Relaxed crystal structures

AgMgCdAlS4 (I-4), relaxed in r2SCAN+rVV10:
{"group": "I-4", "cell": {"a": 5.624, "c": 11.281}, "sites": [["Ag", "2a", 0, 0, 0], ["Mg", "2b", 0, 0, 0.5], ["Cd", "2c", 0, 0.5, 0.25], ["Al", "2d", 0, 0.5, 0.75], ["S", "8g", 0.2803, 0.2365, 0.1309]]}

AgCdBeBS4 (I-4), relaxed in r2SCAN+rVV10:
{"group": "I-4", "cell": {"a": 5.437, "c": 9.385}, "sites": [["Ag", "2a", 0, 0, 0], ["Be", "2b", 0, 0, 0.5], ["Cd", "2c", 0, 0.5, 0.25], ["B", "2d", 0, 0.5, 0.75], ["S", "8g", 0.3283, 0.2324, 0.1285]]}

LiAgCdSiO4 (I-4), relaxed in r2SCAN+rVV10:
{"group": "I-4", "cell": {"a": 4.909, "c": 8.066}, "sites": [["Ag", "2a", 0, 0, 0], ["Si", "2b", 0, 0, 0.5], ["Cd", "2c", 0, 0.5, 0.25], ["Li", "2d", 0, 0.5, 0.75], ["O", "8g", 0.3304, 0.2885, 0.1184]]}

NH4RbAg2Cd2I8 (P222), relaxed in r2SCAN+rVV10:
{"group": "P222", "cell": {"a": 8.586, "b": 8.648, "c": 7.387}, "sites": [["Rb", "1a", 0, 0, 0], ["N", "1e", 0.5, 0.5, 0], ["H", "4u", 0.4305, 0.5681, 0.0805], ["Ag", "1b", 0.5, 0, 0], ["Ag", "1c", 0, 0.5, 0], ["Cd", "1f", 0.5, 0, 0.5], ["Cd", "1g", 0, 0.5, 0.5], ["I", "4u", 0.1773, 0.6776, 0.2544], ["I", "4u", 0.3254, 0.1801, 0.2541]]}

NH4CsAg2Cd2I8 (P222), relaxed in r2SCAN+rVV10:
{"group": "P222", "cell": {"a": 8.734, "b": 8.818, "c": 7.368}, "sites": [["Cs", "1a", 0, 0, 0], ["N", "1e", 0.5, 0.5, 0], ["H", "4u", 0.4317, 0.5668, 0.0807], ["Ag", "1b", 0.5, 0, 0], ["Ag", "1c", 0, 0.5, 0], ["Cd", "1f", 0.5, 0, 0.5], ["Cd", "1g", 0, 0.5, 0.5], ["I", "4u", 0.1793, 0.6699, 0.2552], ["I", "4u", 0.3331, 0.1818, 0.2549]]}

Ag2Cd2Be2AlBS8 (P-4), relaxed in r2SCAN+rVV10:
{"group": "P-4", "cell": {"a": 5.493, "c": 9.857}, "sites": [["Cd", "1a", 0, 0, 0], ["B", "1b", 0, 0, 0.5], ["Al", "1c", 0.5, 0.5, 0], ["Cd", "1d", 0.5, 0.5, 0.5], ["Ag", "2g", 0, 0.5, 0.7403], ["Be", "2g", 0, 0.5, 0.2666], ["S", "4h", 0.3081, 0.7603, 0.8616], ["S", "4h", 0.8238, 0.2324, 0.3861]]}
